Relaxed structures: Cmcm HfTe5(010) on I4/mmm In(101)

3 cells of HfTe5(010) on 16 of In(101), with [100] along [10-1]; the film is strained by −3.5% and −3.8% in the plane and +1.8% along its normal. The learned potential PET-MAD placed the film on the substrate, for up to three pairs of terminations. DFT then relaxed up to 6 Å on each side of the interface, with the rest of the substrate held and the rest of the film rigid, and the same atoms of each slab alone.

The interface (12 Hf, 80 In and 60 Te atoms), relaxed in r2SCAN+rVV10:
152
Lattice="0 11.5275 0 -13.228 0 0 0 0 40.32" pbc="T T F"
In -11.574 1.05 7.069
In -8.267 1.05 7.069
In -4.96 1.05 7.069
In -1.653 1.05 7.069
In -9.921 3.932 7.069
In -6.614 3.932 7.069
In -3.307 3.932 7.069
In 0 3.932 7.069
In -11.574 6.814 7.069
In -8.267 6.814 7.069
In -4.96 6.814 7.069
In -1.653 6.814 7.069
In -9.921 9.696 7.069
In -6.614 9.696 7.069
In -3.307 9.696 7.069
In 0 9.696 7.069
In -9.921 0.064 9.777
In -6.614 0.064 9.777
In -3.307 0.064 9.777
In 0 0.064 9.777
In -11.574 2.946 9.777
In -8.267 2.946 9.777
In -4.96 2.946 9.777
In -1.653 2.946 9.777
In -9.921 5.828 9.777
In -6.614 5.828 9.777
In -3.307 5.828 9.777
In 0 5.828 9.777
In -11.574 8.71 9.777
In -8.267 8.71 9.777
In -4.96 8.71 9.777
In -1.653 8.71 9.777
In -9.921 1.969 12.408
In -6.614 1.969 12.408
In -3.307 1.969 12.408
In 0 1.969 12.408
In -11.574 4.851 12.408
In -8.267 4.851 12.408
In -4.96 4.851 12.408
In -1.653 4.851 12.408
In -9.921 7.733 12.408
In -6.614 7.733 12.408
In -3.307 7.733 12.408
In 0 7.733 12.408
In -11.574 10.615 12.408
In -8.267 10.615 12.408
In -4.96 10.615 12.408
In -1.653 10.615 12.408
In -3.274 9.739 14.929
In -4.988 1.111 14.981
In -1.594 1.131 15.032
In -3.275 4.012 15.002
In -5.022 6.882 14.956
In -1.597 6.901 15.009
In -6.698 9.777 15.003
In -8.305 1.163 15.078
In -13.178 4.024 15.081
In -6.656 4.028 15.056
In -8.354 6.91 15.086
In -13.158 9.81 15.062
In -11.548 1.176 15.159
In -9.932 4.04 15.159
In -11.574 6.923 15.159
In -9.936 9.824 15.181
In -3.279 0.049 17.581
In -4.916 2.97 17.638
In -3.336 5.964 17.595
In -4.994 8.805 17.57
In -1.62 8.781 17.709
In -6.625 0.105 17.75
In -1.635 2.981 17.77
In -6.631 5.917 17.777
In -13.174 0.119 17.924
In -8.219 3.007 17.925
In -0.014 5.872 17.905
In -8.322 8.75 17.949
In -9.899 0.147 18.011
In -11.532 3.022 18.028
In -9.938 5.884 18.018
In -11.591 8.767 17.998
Te -2.627 0.759 20.721
Te -2.611 4.612 20.741
Te -5.411 8.454 20.743
Te -5.46 0.762 20.802
Te -5.435 4.598 20.758
Te -2.579 8.449 20.8
Te -10.633 2.682 21.895
Te -10.612 6.527 21.896
Te -10.618 10.368 21.895
Hf -4.016 2.685 22.441
Hf -4.014 6.522 22.44
Hf -4.012 10.373 22.442
Te -13.05 0.755 22.604
Te -8.193 0.764 22.637
Te -13.05 4.606 22.602
Te -8.194 4.603 22.627
Te -13.051 8.446 22.616
Te -8.195 8.452 22.624
Te -6.451 2.686 23.992
Te -1.561 2.684 23.951
Te -6.455 6.526 23.973
Te -1.565 6.522 23.97
Te -6.45 10.363 23.989
Te -1.564 10.376 23.971
Hf -10.632 0.762 24.203
Hf -10.629 4.605 24.201
Hf -10.625 8.448 24.204
Te -3.996 0.765 24.685
Te -4.004 4.604 24.683
Te -4.022 8.445 24.683
Te -12.016 2.68 25.901
Te -9.25 2.687 25.91
Te -12.016 6.522 25.901
Te -9.25 6.53 25.91
Te -12.016 10.365 25.901
Te -9.25 10.372 25.91
Te -5.396 2.671 28.083
Te -2.629 2.688 28.078
Te -5.396 6.514 28.083
Te -2.629 6.53 28.078
Te -5.396 10.357 28.083
Te -2.629 10.373 28.078
Te -10.638 0.762 29.364
Te -10.638 4.605 29.364
Te -10.638 8.447 29.364
Hf -4.012 0.759 29.794
Hf -4.012 4.601 29.794
Hf -4.012 8.444 29.794
Te -8.182 2.685 30.045
Te -8.182 6.528 30.045
Te -8.182 10.37 30.045
Te -13.063 2.691 30.054
Te -13.063 6.534 30.054
Te -13.063 10.376 30.054
Te -1.558 0.767 31.348
Te -1.558 4.61 31.348
Te -1.558 8.453 31.348
Te -6.465 0.765 31.35
Te -6.465 4.607 31.35
Te -6.465 8.45 31.35
Hf -10.622 2.686 31.637
Hf -10.622 6.528 31.637
Hf -10.622 10.371 31.637
Te -4.025 2.677 32.071
Te -4.025 6.52 32.071
Te -4.025 10.362 32.071
Te -12.012 0.767 33.346
Te -12.012 4.609 33.346
Te -12.012 8.452 33.346
Te -9.243 0.764 33.354
Te -9.243 4.606 33.354
Te -9.243 8.449 33.354

The strained slab of Cmcm HfTe5(010) alone (12 Hf and 60 Te atoms), relaxed in r2SCAN+rVV10:
72
Lattice="0 11.5275 0 -13.228 0 0 0 0 25.92" pbc="T T F"
Te -5.393 0.763 6.569
Te -2.626 0.762 6.568
Te -5.392 4.606 6.568
Te -2.624 4.605 6.569
Te -5.393 8.448 6.569
Te -2.625 8.448 6.569
Te -10.615 2.682 7.898
Te -10.615 6.524 7.898
Te -10.615 10.367 7.898
Hf -4.009 2.684 8.26
Hf -4.009 6.527 8.26
Hf -4.01 10.369 8.26
Te -13.054 0.761 8.592
Te -8.191 0.762 8.594
Te -13.052 4.603 8.59
Te -8.188 4.605 8.597
Te -13.053 8.444 8.591
Te -8.19 8.448 8.595
Te -6.44 2.683 9.86
Te -1.578 2.683 9.855
Te -6.441 6.527 9.86
Te -1.578 6.525 9.856
Te -6.439 10.37 9.862
Te -1.577 10.367 9.854
Hf -10.621 0.758 10.181
Hf -10.621 4.601 10.181
Hf -10.621 8.444 10.18
Te -4.002 0.762 10.544
Te -4.002 4.605 10.544
Te -4.002 8.447 10.544
Te -12.007 2.675 11.867
Te -9.241 2.683 11.876
Te -12.007 6.518 11.867
Te -9.241 6.525 11.876
Te -12.007 10.36 11.867
Te -9.241 10.368 11.876
Te -5.387 2.667 14.049
Te -2.62 2.683 14.044
Te -5.387 6.509 14.049
Te -2.62 6.526 14.044
Te -5.387 10.352 14.049
Te -2.62 10.368 14.044
Te -10.629 0.758 15.33
Te -10.629 4.601 15.33
Te -10.629 8.443 15.33
Hf -4.003 0.754 15.76
Hf -4.003 4.597 15.76
Hf -4.003 8.44 15.76
Te -13.054 2.687 16.02
Te -8.173 2.681 16.011
Te -13.054 6.529 16.02
Te -8.173 6.523 16.011
Te -13.054 10.371 16.02
Te -8.173 10.366 16.011
Te -6.456 0.76 17.316
Te -1.549 0.763 17.314
Te -6.456 4.603 17.316
Te -1.549 4.606 17.314
Te -6.456 8.445 17.316
Te -1.549 8.448 17.314
Hf -10.613 2.681 17.603
Hf -10.613 6.524 17.603
Hf -10.613 10.366 17.603
Te -4.016 2.673 18.037
Te -4.016 6.515 18.037
Te -4.016 10.358 18.037
Te -12.003 0.762 19.312
Te -9.234 0.76 19.32
Te -12.003 4.605 19.312
Te -9.234 4.602 19.32
Te -12.003 8.447 19.312
Te -9.234 8.444 19.32
